Relaxed structures from a DFT study of a free-standing (110) film of 8 cation layers cut from cubic (fluorite, Fm-3m) CeO2; with 2 × (O replaced by NH) on each face per 42 Å² cell

They can include metastable forms, forms that only their symmetry keeps from distorting, and reference structures, such as a clean host or a free molecule. Many lattices were held, and may come from another functional. Learned potentials proposed many of the starting structures, and made any amorphous part.

A film (16 Ce, 4 H, 4 N and 28 O atoms), relaxed in r2SCAN+rVV10:
52
Lattice="5.4268 0 0 0 7.6747 0 0 0 29" pbc="T T F"
H 2.265 1.932 7.003
H 3.182 5.769 7.001
N 1.388 1.933 7.536
N 4.058 5.769 7.535
Ce 0.009 0.013 7.898
O 4.193 1.932 7.871
Ce 0.009 3.85 7.898
O 1.253 5.77 7.871
O 1.353 0.077 9.695
Ce 2.743 1.932 9.653
O 1.353 3.788 9.698
O 4.089 3.914 9.695
Ce 2.701 5.77 9.652
O 4.09 7.625 9.698
Ce 0.007 0.013 11.644
O 4.079 1.935 11.584
Ce 0.008 3.851 11.644
O 1.363 5.773 11.584
O 1.364 1.928 11.653
O 4.079 5.765 11.653
O 4.078 0.029 13.534
Ce 2.716 1.931 13.528
O 4.076 3.834 13.55
O 1.362 3.866 13.534
Ce 2.724 5.769 13.527
O 1.364 7.671 13.55
Ce 0.011 0.012 15.472
O 1.363 1.948 15.45
O 4.076 1.914 15.465
Ce 0.003 3.85 15.472
O 1.365 5.752 15.465
O 4.078 5.785 15.45
O 1.365 0.015 17.346
O 4.076 3.852 17.346
O 4.076 0.009 17.416
Ce 2.721 1.93 17.355
O 1.365 3.846 17.416
Ce 2.721 5.768 17.355
Ce 5.414 0.011 19.347
O 1.377 1.867 19.304
O 4.067 1.994 19.301
Ce 0.03 3.849 19.346
O 4.067 5.704 19.303
O 1.377 5.831 19.302
O 3.968 0.012 21.127
Ce 2.723 1.93 21.101
O 1.479 3.849 21.128
Ce 2.723 5.767 21.101
N 1.346 0.01 21.465
N 4.101 3.849 21.464
H 0.469 0.01 21.999
H 4.978 3.848 21.997

A film (16 Ce, 4 H, 4 N and 28 O atoms), relaxed in r2SCAN+rVV10:
52
Lattice="5.4268 0 0 0 7.6747 0 0 0 29" pbc="T T F"
H 2.263 1.931 7.014
H 3.179 5.767 7.013
N 1.386 1.931 7.547
N 4.055 5.767 7.546
Ce 0.007 0.012 7.91
O 4.191 1.931 7.883
Ce 0.007 3.849 7.91
O 1.251 5.769 7.884
O 1.352 0.076 9.709
Ce 2.741 1.931 9.665
O 1.351 3.786 9.709
O 4.088 3.913 9.709
Ce 2.699 5.768 9.665
O 4.089 7.624 9.708
O 4.079 1.931 11.596
O 1.363 5.768 11.596
Ce 0.007 0.012 11.656
O 1.363 1.931 11.665
Ce 0.007 3.849 11.656
O 4.079 5.768 11.665
Ce 2.717 1.931 13.539
Ce 2.725 5.768 13.539
O 4.076 0.029 13.554
O 4.077 3.834 13.554
O 1.363 3.866 13.553
O 1.362 7.67 13.553
Ce 0.009 0.012 15.483
O 1.365 1.931 15.46
O 4.078 1.931 15.476
Ce 0.009 3.85 15.483
O 1.367 5.768 15.475
O 4.08 5.768 15.461
O 1.37 0.015 17.388
O 4.082 0.009 17.396
Ce 2.724 1.931 17.366
O 1.37 3.846 17.388
O 4.082 3.853 17.396
Ce 2.723 5.768 17.366
O 1.358 1.931 19.288
O 4.051 1.931 19.333
O 1.358 5.768 19.285
O 4.051 5.768 19.336
Ce 0.025 0.012 19.354
Ce 0.025 3.849 19.355
Ce 2.714 1.931 21.112
Ce 2.714 5.768 21.113
O 1.455 0.01 21.168
O 1.455 3.849 21.169
N 4.082 0.013 21.444
N 4.082 3.849 21.444
H 4.953 0.011 21.987
H 4.954 3.848 21.986
